Relaxed surfaces of MnAl7Ta4 (R-3m)

Miller indices refer to the conventional cell with roughly a = 5.1 Å, c = 24.8 Å. A slab's termination, or an adsorbate's site, needn't be the most stable one. Unless it was free, the lattice is the bulk crystal's, which may come from another functional.

A (10-11) slab (42 Al, 6 Mn and 24 Ta atoms), relaxed in r2SCAN:
72
Lattice="8.7007 0 0 -2.9592 9.7166 0 0 0 27.9028" pbc="T T F"
Al 2.725 3.47 7.589
Al 0.487 2.789 8.253
Al 5.069 2.865 8.38
Al 4.325 5.295 8.386
Al 3.421 7.711 8.438
Al -0.624 7.757 8.358
Al 5.67 0.342 8.451
Ta 7.149 4.894 8.54
Ta 5.635 9.595 8.532
Ta 2.806 0.952 8.97
Ta 1.396 5.619 8.979
Mn 5.755 7.077 9.442
Mn 7.181 2.164 9.517
Ta 1.363 8.365 10.449
Ta 2.812 3.501 10.497
Al 0.626 1.531 10.639
Al 5.084 1.544 10.637
Al -0.088 3.908 10.647
Al 3.649 6.408 10.633
Al -1.548 8.778 10.642
Al -0.834 6.409 10.656
Ta 5.765 4.396 10.963
Ta 4.255 9.256 10.963
Al 2.863 0.869 11.806
Al 1.397 5.717 11.808
Ta 7.234 2.199 12.611
Ta 5.757 7.048 12.607
Al 0.623 0.174 12.863
Al 5.113 0.206 12.866
Al 4.375 2.657 12.877
Al -0.85 5.041 12.87
Al 3.647 5.071 12.875
Al 2.891 7.514 12.867
Ta -0.075 7.932 13.141
Ta 1.404 3.069 13.161
Mn 4.257 9.249 13.947
Mn 5.747 4.388 13.957
Ta 2.858 0.852 14.742
Ta 1.378 5.705 14.763
Al -0.113 1.264 15.026
Al -0.851 3.714 15.037
Al 3.639 3.747 15.041
Al -1.589 6.123 15.036
Al -2.345 8.566 15.028
Al 2.153 8.596 15.033
Ta 5.729 1.722 15.292
Ta 4.246 6.589 15.297
Al 1.399 3.052 16.097
Al -0.095 7.92 16.096
Ta 5.748 4.381 16.941
Ta 4.238 9.241 16.94
Al 2.137 7.228 17.247
Al 4.35 0.013 17.256
Al 3.636 2.39 17.264
Al 7.879 2.377 17.266
Al 2.85 4.86 17.262
Al 6.354 7.229 17.27
Ta 1.45 0.42 17.406
Ta -0.06 5.272 17.455
Mn 5.781 1.756 18.386
Mn 4.249 6.559 18.461
Ta 1.456 2.969 18.933
Ta -0.093 8.018 18.925
Ta 4.368 4.043 19.372
Ta 2.854 8.744 19.363
Al 7.893 1.056 19.523
Al 7.292 3.579 19.452
Al 1.926 5.881 19.546
Al 6.583 5.926 19.465
Al 5.678 8.343 19.517
Al 3.774 1.132 19.65
Al 1.537 0.451 20.314

A (10-11) slab (42 Al, 6 Mn and 24 Ta atoms), relaxed in r2SCAN with the first 24 atoms held:
72
Lattice="8.7007 0 0 -2.9592 9.7166 0 0 0 27.0805" pbc="T T F"
Ta 5.778 4.396 11.784
Ta 4.298 9.254 11.784
Al 7.846 2.374 12.049
Al 6.367 7.233 12.049
Al 3.636 2.397 12.063
Al 2.89 4.852 12.064
Al 2.157 7.255 12.063
Al 1.411 9.71 12.064
Ta 1.394 0.408 12.319
Ta -0.086 5.267 12.319
Mn 5.741 1.726 13.129
Mn 4.262 6.584 13.129
Ta 1.388 3.044 13.939
Ta -0.091 7.902 13.939
Al 3.636 1.078 14.209
Al 7.846 1.055 14.195
Al 7.113 3.459 14.194
Al 2.157 5.936 14.209
Al 6.367 5.914 14.195
Al 5.633 8.317 14.194
Ta 4.225 3.915 14.474
Ta 2.746 8.773 14.474
Al 1.391 0.394 15.296
Al -0.089 5.253 15.296
Al 0.838 0.229 7.525
Al -0.641 5.087 7.525
Al 4.919 0.18 7.595
Al 4.194 2.559 7.593
Al 3.439 5.038 7.595
Al 2.714 7.417 7.593
Ta 7.14 2.165 7.704
Ta 5.661 7.023 7.704
Ta 1.351 3.042 8.214
Ta -0.129 7.9 8.214
Mn 5.749 4.39 8.608
Mn 4.269 9.248 8.608
Ta 2.837 0.845 9.608
Ta 1.358 5.703 9.608
Al -0.082 1.251 9.827
Al -0.845 3.734 9.826
Al 3.653 3.745 9.824
Al -1.562 6.109 9.827
Al -2.325 8.592 9.826
Al 2.173 8.603 9.824
Ta 5.759 1.731 10.136
Ta 4.279 6.59 10.136
Al 1.394 3.059 10.993
Al -0.086 7.917 10.993
Ta 5.734 1.719 16.11
Ta 4.254 6.577 16.11
Al 2.851 2.205 16.435
Al 2.141 4.571 16.433
Al 6.384 4.575 16.432
Al 1.371 7.063 16.435
Al 0.661 9.429 16.433
Al 4.904 9.434 16.432
Ta -0.048 2.613 16.573
Ta -1.528 7.471 16.573
Mn 4.289 3.922 17.57
Mn 2.809 8.78 17.57
Ta 1.406 0.398 18.177
Ta -0.074 5.256 18.177
Ta 4.345 1.304 18.524
Ta 2.865 6.162 18.524
Al 7.164 0.852 18.637
Al 6.442 3.244 18.645
Al 5.684 5.71 18.637
Al 4.963 8.102 18.645
Al 2.263 3.316 18.813
Al 0.783 8.175 18.813
Al 0.042 2.636 19.518
Al -1.437 7.494 19.518

A (0001) slab (28 Al, 4 Mn and 16 Ta atoms), relaxed in r2SCAN with the first 16 atoms held:
48
Lattice="5.0872 0 0 0 8.7914 0 0 0 29.6852" pbc="T T F"
Ta 2.544 1.455 13.006
Ta 0 5.85 13.006
Al 2.544 4.393 13.524
Al 0 8.789 13.524
Ta 0 2.936 14.042
Ta 2.544 7.331 14.042
Al 1.284 0.741 15.643
Al 3.803 0.741 15.643
Al 2.544 2.915 15.645
Al 1.26 5.136 15.643
Al 3.827 5.136 15.643
Al 0 7.311 15.645
Ta 0 2.928 17.058
Ta 2.544 7.324 17.058
Mn 2.544 1.462 17.621
Mn 0 5.857 17.621
Al 2.544 0.023 7.426
Al 1.291 2.194 7.41
Al 3.797 2.194 7.41
Al 0 4.419 7.426
Al 1.253 6.59 7.41
Al 3.834 6.59 7.41
Ta 0 0.009 8.834
Ta 2.544 4.405 8.834
Mn 0 2.921 9.428
Mn 2.544 7.316 9.428
Ta 2.544 1.458 9.991
Ta 0 5.854 9.991
Al 0 1.474 11.408
Al 1.263 3.651 11.4
Al 3.824 3.651 11.4
Al 2.544 5.87 11.408
Al 1.281 8.047 11.4
Al 3.807 8.047 11.4
Ta 2.544 4.387 18.151
Ta 0 8.783 18.151
Al 2.544 0.002 19.642
Al 1.281 2.182 19.645
Al 3.807 2.182 19.645
Al 0 4.398 19.642
Al 1.263 6.578 19.645
Al 3.824 6.578 19.645
Ta 2.544 4.385 21.133
Ta 0 8.781 21.133
Ta 2.544 1.451 22.007
Al 0 2.917 22.029
Ta 0 5.847 22.007
Al 2.544 7.313 22.029

A (01-12) slab (28 Al, 4 Mn and 16 Ta atoms, net moment 1.7 μB), relaxed in r2SCAN with the first 16 atoms held:
48
Lattice="5.0872 0 0 0 8.7007 0 0 0 29.9234" pbc="T T F"
Al 0 4.37 12.148
Al 2.544 8.593 12.076
Ta 0 1.394 12.635
Ta 2.544 5.705 12.611
Al 2.544 1.391 14.182
Al 1.26 3.636 14.195
Al 3.827 3.636 14.195
Mn 0 5.741 14.182
Al 1.26 7.846 14.168
Al 3.827 7.846 14.168
Ta 0 1.388 15.728
Ta 2.544 5.778 15.752
Al 0 7.113 16.215
Al 2.544 2.89 16.287
Ta 0 4.225 16.75
Ta 2.544 8.615 16.774
Al 0 1.371 7.667
Ta 0 4.27 7.727
Al 2.544 5.733 7.673
Ta 2.544 8.575 7.773
Ta 2.544 2.861 8.625
Ta 0 7.185 8.558
Al 1.266 0.65 10.03
Al 3.822 0.65 10.03
Al 0 2.86 10.044
Al 1.298 5.126 10.008
Al 3.789 5.126 10.008
Mn 2.544 7.244 9.967
Ta 2.544 2.85 11.616
Ta 0 7.235 11.613
Mn 2.544 4.271 18.305
Al 1.284 6.375 18.317
Al 3.803 6.375 18.317
Al 0 8.624 18.313
Al 1.285 2.167 18.364
Al 3.802 2.167 18.364
Ta 2.544 8.606 19.84
Ta 0 4.304 19.863
Al 2.544 5.622 20.371
Al 0 1.376 20.455
Ta 2.544 2.774 20.928
Ta 0 7.146 20.88
Al 2.544 7.167 22.42
Al 1.295 0.629 22.528
Al 3.792 0.629 22.528
Mn 0 2.802 22.528
Al 1.241 4.92 22.496
Al 3.846 4.92 22.496

A (11-20) slab (42 Al, 6 Mn and 24 Ta atoms), relaxed in r2SCAN:
72
Lattice="8.7007 0 0 -2.9592 8.2784 0 0 0 30.1375" pbc="T T F"
Al 0.988 3.818 7.468
Al 4.753 4.46 7.468
Al 5.799 2.101 8.46
Mn -1.48 4.139 8.466
Al -0.058 6.177 8.46
Al 4.35 0 8.629
Ta 0 1.631 8.922
Ta 5.741 6.647 8.922
Ta 2.911 2.651 8.955
Ta 2.831 5.627 8.955
Al 2.109 0.005 9.816
Al 3.632 8.274 9.816
Al 5.144 4.102 9.958
Al 0.598 4.176 9.958
Mn 0 0 11.228
Ta 7.228 2.571 11.226
Ta -1.487 5.707 11.226
Ta 4.327 1.55 11.256
Al 1.399 2.031 11.281
Al 2.871 4.139 11.339
Al 4.342 6.247 11.281
Ta 1.414 6.729 11.256
Al 6.573 0.042 12.455
Al 0.608 4.121 12.546
Al 5.133 4.158 12.546
Al -0.832 8.237 12.455
Al 4.35 0 13.778
Ta 0.027 1.57 13.797
Al 5.846 2.104 13.796
Ta 2.885 2.588 13.821
Mn -1.48 4.139 13.822
Ta 2.857 5.691 13.821
Al -0.104 6.175 13.796
Ta 5.714 6.709 13.797
Al 6.591 0.006 15.059
Al 0.63 4.133 15.079
Al 5.111 4.145 15.079
Al -0.849 8.273 15.059
Mn 0 0 16.316
Ta 4.336 1.551 16.317
Al 1.375 2.035 16.342
Ta 7.194 2.57 16.341
Ta -1.453 5.709 16.341
Al 4.366 6.243 16.342
Ta 1.405 6.727 16.317
Al 2.871 4.139 16.36
Al 6.613 0.018 17.591
Al -0.871 8.26 17.591
Al 0.648 4.097 17.683
Al 5.093 4.181 17.683
Al 4.35 0 18.799
Ta -0.007 1.568 18.912
Al 5.822 2.108 18.857
Ta 2.894 2.59 18.882
Mn -1.48 4.139 18.91
Ta 2.848 5.689 18.882
Al -0.08 6.17 18.857
Ta 5.749 6.71 18.912
Al 2.077 0.037 20.18
Al 3.664 8.241 20.18
Al 0.63 4.144 20.322
Al 5.112 4.134 20.322
Ta 4.31 1.488 21.183
Ta 7.221 2.508 21.216
Ta -1.479 5.77 21.216
Ta 1.431 6.79 21.183
Al 2.871 4.139 21.509
Mn 0 0 21.671
Al 1.422 2.038 21.678
Al 4.32 6.24 21.678
Al 6.233 0.321 22.67
Al -0.491 7.957 22.67

A (11-26) slab (42 Al, 6 Mn and 24 Ta atoms), relaxed in r2SCAN:
72
Lattice="8.7914 0 0 2.9287 9.6439 0 0 0 27.7894" pbc="T T F"
Al 7.216 4.406 7.431
Al 3.915 0.232 8.285
Al 7.837 0.343 8.293
Mn 8.799 2.704 8.294
Al 9.474 5.078 8.332
Al 5.071 5.185 8.306
Al 10.082 7.633 8.391
Ta 2.976 3.145 8.51
Ta 4.377 8.038 8.502
Ta 5.823 2.382 8.911
Ta 7.255 7.045 8.927
Al 1.472 0.973 9.402
Al 2.916 5.812 9.52
Ta 7.297 4.505 10.402
Ta 8.775 9.3 10.416
Al 8.069 1.647 10.53
Al 3.683 1.617 10.636
Mn 4.356 4.021 10.594
Al 9.494 6.399 10.63
Al 5.874 8.855 10.642
Al 5.113 6.348 10.66
Ta 1.497 3.563 10.904
Ta 2.958 8.422 10.904
Al 5.855 2.363 11.71
Al 7.332 7.048 11.784
Ta 2.922 5.821 12.526
Ta 1.454 0.992 12.584
Al 7.327 0.55 12.796
Al 3.67 3.014 12.768
Al 8.085 3.016 12.762
Mn 8.819 5.372 12.807
Al 9.522 7.721 12.815
Al 5.118 7.73 12.865
Ta 4.394 0.122 13.084
Ta 5.857 4.906 13.109
Al 1.457 3.681 13.864
Al 2.939 8.395 13.925
Ta 5.865 2.311 14.705
Ta 7.33 7.171 14.68
Al 8.069 4.346 14.923
Al 2.931 1.882 14.993
Al 3.665 4.355 14.973
Mn 4.368 6.704 14.981
Al 5.102 9.06 15.027
Al 9.517 9.062 15.02
Ta 8.805 1.44 15.205
Ta 10.265 6.255 15.263
Al 5.855 5.028 16.004
Al 4.404 0.069 16.078
Ta 1.438 3.654 16.884
Ta 2.899 8.513 16.884
Al 7.313 3.221 17.146
Al 8.074 5.728 17.128
Al 6.576 0.815 17.153
Al 3.693 5.677 17.158
Mn 8.83 8.055 17.194
Al 2.19 0.785 17.259
Ta 4.412 2.776 17.372
Ta 5.89 7.571 17.387
Al 10.271 6.264 18.269
Al 8.786 1.459 18.386
Ta 4.436 0.051 18.878
Ta 5.932 5.031 18.862
Ta 8.81 4.037 19.286
Ta 10.211 8.932 19.279
Al 3.105 4.443 19.397
Al 2.421 2.089 19.496
Al 6.343 2.2 19.504
Al 8.116 6.891 19.482
Al 3.714 6.998 19.457
Mn 4.388 9.372 19.494
Al 5.971 7.671 20.357

A (11-23) slab (70 Al, 10 Mn and 40 Ta atoms), relaxed in r2SCAN:
120
Lattice="8.7914 0 0 -2.9341 17.1574 0 0 0 28.2795" pbc="T T F"
Al 7.215 3.449 7.474
Al 4.658 16.26 7.529
Mn -0.023 1.497 7.789
Ta 2.889 1.992 8.311
Al -1.512 16.686 8.439
Ta 5.863 1.172 8.465
Al 5.065 3.99 8.518
Al 0.665 3.807 8.55
Al 4.052 12.613 8.659
Al 1.269 6.307 9.185
Al -0.046 14.708 9.167
Ta 4.397 6.67 9.413
Ta 2.966 15.285 9.383
Ta 7.255 5.61 9.575
Al 6.87 8.495 9.644
Ta 5.788 14.424 9.639
Al 2.023 8.571 9.73
Al 1.486 12.724 9.662
Al 8.089 0.043 9.837
Al 0.74 17.037 9.784
Al 2.908 4.301 9.865
Mn 2.929 10.849 10.33
Mn 4.329 2.267 10.426
Ta 7.284 2.785 10.389
Ta 5.84 11.394 10.461
Ta 1.479 1.767 10.656
Ta 0.022 10.354 10.809
Al 4.42 8.952 10.926
Al -0.765 13.078 10.969
Al 5.829 0.395 11.128
Al 5.118 4.499 11.09
Al 0.695 4.576 11.079
Al 3.599 13.12 11.112
Ta -0.002 7.427 11.584
Ta -1.491 15.992 11.589
Al 5.889 6.951 11.69
Ta 2.967 6.442 11.84
Al 4.384 15.542 11.792
Ta 1.447 15.035 11.864
Al 2.238 9.303 12.23
Al 6.616 9.318 12.241
Al 3.64 0.739 12.263
Al 8.066 0.777 12.318
Al 5.874 13.503 12.341
Al 7.334 4.904 12.354
Ta 2.922 3.522 12.763
Ta 1.447 12.089 12.75
Mn 0.035 3.029 12.937
Mn -1.45 11.594 12.886
Ta 4.408 11.07 13.045
Ta 5.849 2.501 13.105
Al 1.447 1.113 13.531
Al 0.732 5.302 13.528
Al -0.007 9.687 13.523
Al -0.739 13.858 13.515
Al 5.121 5.292 13.552
Al 3.66 13.854 13.596
Ta 4.401 8.167 13.982
Ta 2.918 16.748 14.006
Al 1.481 7.69 14.135
Al -0.02 16.256 14.144
Ta 7.335 7.197 14.273
Ta 5.852 15.779 14.297
Al 8.065 1.496 14.728
Al 2.948 5.675 14.748
Al 6.593 10.092 14.684
Al 3.664 1.487 14.752
Al 2.201 10.087 14.765
Al 1.468 14.258 14.756
Ta 7.338 4.287 15.175
Ta 5.845 12.876 15.234
Mn 4.36 3.76 15.343
Mn 2.911 12.351 15.393
Ta 1.473 3.266 15.517
Ta 0.015 11.856 15.529
Al 5.853 1.884 15.926
Al 4.379 10.443 15.938
Al 0.756 6.05 16.017
Al 5.121 6.011 15.962
Al -0.776 14.643 16.049
Al 3.637 14.627 16.039
Ta 1.428 0.346 16.44
Ta 0.014 8.911 16.415
Al 5.869 8.403 16.488
Al 4.364 16.995 16.589
Ta 2.953 7.954 16.69
Ta 1.464 16.519 16.695
Al 3.7 2.212 17.2
Al 8.069 2.289 17.19
Al 7.358 6.393 17.151
Al 6.654 10.826 17.167
Al 2.227 10.868 17.311
Al 5.833 14.994 17.353
Ta 1.44 13.592 17.471
Ta 2.916 5.021 17.623
Ta 4.414 12.552 17.818
Ta 5.903 4.003 17.891
Mn 0.067 4.521 17.854
Mn -1.469 13.096 17.949
Al 1.487 2.487 18.415
Al 5.098 6.745 18.442
Al 0.721 6.909 18.496
Al -0.561 15.374 18.55
Ta 4.465 9.522 18.641
Al -0.025 11.222 18.617
Al 3.383 15.451 18.636
Ta 5.932 1.178 18.705
Ta -0.001 0.118 18.867
Ta 7.287 8.661 18.896
Al 3.126 0.481 19.094
Al 1.508 9.238 19.113
Al 6.201 11.332 19.62
Al 3.73 2.981 19.73
Al 8.122 2.799 19.761
Ta 7.324 5.615 19.814
Al 2.974 7.259 19.84
Ta 1.507 4.796 19.968
Mn 4.419 5.291 20.49
Al 5.972 3.338 20.806
Al 5.595 7.686 20.75

A (02-21) slab (70 Al, 10 Mn and 40 Ta atoms), relaxed in r2SCAN:
120
Lattice="10.1572 0 0 -2.5396 16.4517 0 0 0 25.8639" pbc="T T F"
Mn 2.574 16.331 7.298
Al -0.005 10.481 7.807
Al 5.112 10.48 7.801
Al 1.24 1.842 7.949
Al 8.934 1.827 7.944
Al 3.829 1.98 7.939
Al 6.347 2.002 7.929
Ta 2.553 11.723 8.177
Ta 7.636 11.81 8.175
Ta 2.543 8.943 8.395
Ta 7.634 8.954 8.389
Al 2.512 4.196 8.546
Al 7.672 4.196 8.546
Al 7.624 14.651 8.777
Al 2.547 14.43 8.879
Al 1.299 6.383 8.973
Al 3.798 6.363 8.975
Al 6.384 6.365 8.966
Al 8.88 6.381 8.971
Ta 0.105 16.096 9.149
Ta 5.009 16.088 9.157
Ta 0.001 12.984 9.37
Ta 5.1 12.982 9.372
Mn -0.002 8.445 9.481
Mn 5.095 8.438 9.465
Ta 5.083 3.85 10.05
Ta 0.008 3.838 10.054
Al 2.528 2.273 10.19
Al 7.645 2.271 10.187
Al -1.222 10.49 10.221
Al 1.237 10.464 10.229
Al 3.863 10.466 10.224
Al 6.323 10.482 10.215
Ta 0.012 0.794 10.344
Ta 5.073 0.784 10.348
Al 2.549 12.624 10.788
Al 7.627 12.67 10.761
Ta 2.553 8.033 11.133
Ta 7.63 8.042 11.131
Al 0.01 6.571 11.194
Al 5.096 6.577 11.192
Al -1.256 14.82 11.216
Al 6.357 14.817 11.225
Al 1.28 14.79 11.26
Al 3.819 14.783 11.259
Ta 2.555 4.966 11.429
Ta 7.627 4.965 11.43
Mn 2.558 0.4 11.803
Mn 7.6 0.395 11.796
Ta 0.003 12.26 12.276
Ta 5.092 12.256 12.269
Al 1.289 2.433 12.405
Al 3.805 2.44 12.403
Al 6.368 2.441 12.397
Al 8.884 2.424 12.405
Al 2.562 10.643 12.444
Al 7.617 10.663 12.437
Ta 0.007 9.216 12.533
Ta 5.091 9.215 12.548
Al 0.009 4.601 12.931
Al 5.091 4.608 12.931
Ta -2.53 16.446 13.315
Ta 2.553 16.445 13.329
Al -0.002 15.018 13.418
Al 5.101 14.998 13.425
Al 1.295 6.77 13.46
Al 3.81 6.776 13.458
Al 6.373 6.785 13.458
Al 8.889 6.768 13.465
Ta 2.557 13.401 13.586
Ta 7.625 13.405 13.593
Mn 2.543 8.809 14.06
Mn 7.657 8.814 14.068
Ta 2.544 4.244 14.433
Ta 7.63 4.244 14.432
Al 3.817 10.841 14.646
Al 6.36 10.844 14.637
Al -1.259 10.878 14.604
Al 1.28 10.871 14.603
Ta 2.547 1.177 14.73
Ta 7.627 1.168 14.731
Al 0.004 2.633 14.67
Al 5.09 2.638 14.668
Al 0.012 13.037 15.075
Al 5.091 12.991 15.102
Ta 0.026 8.425 15.515
Ta 5.088 8.415 15.518
Al -1.303 15.195 15.639
Al 1.323 15.197 15.634
Al 3.783 15.171 15.641
Al 6.395 15.18 15.648
Al 2.572 6.937 15.672
Al 7.613 6.938 15.676
Ta 0.017 5.359 15.813
Ta 5.092 5.371 15.808
Mn 0.006 0.771 16.398
Mn 5.101 0.765 16.381
Ta 2.559 12.677 16.493
Ta 7.618 12.679 16.491
Ta 2.454 9.565 16.713
Ta 7.708 9.572 16.705
Al 1.302 2.847 16.889
Al 3.801 2.827 16.889
Al 6.377 2.828 16.892
Al 8.873 2.844 16.896
Al 0.014 11.231 16.985
Al 5.093 11.01 17.085
Al 2.588 5.014 17.317
Al 7.584 5.013 17.316
Ta 2.557 0.266 17.468
Ta 7.622 0.255 17.474
Ta 0.008 13.938 17.686
Ta 5.081 13.852 17.688
Al 1.27 7.231 17.924
Al 8.909 7.205 17.935
Al 3.859 7.368 17.914
Al 6.322 7.382 17.918
Al 2.565 15.181 18.055
Al 7.606 15.181 18.061
Mn -0.018 9.329 18.563
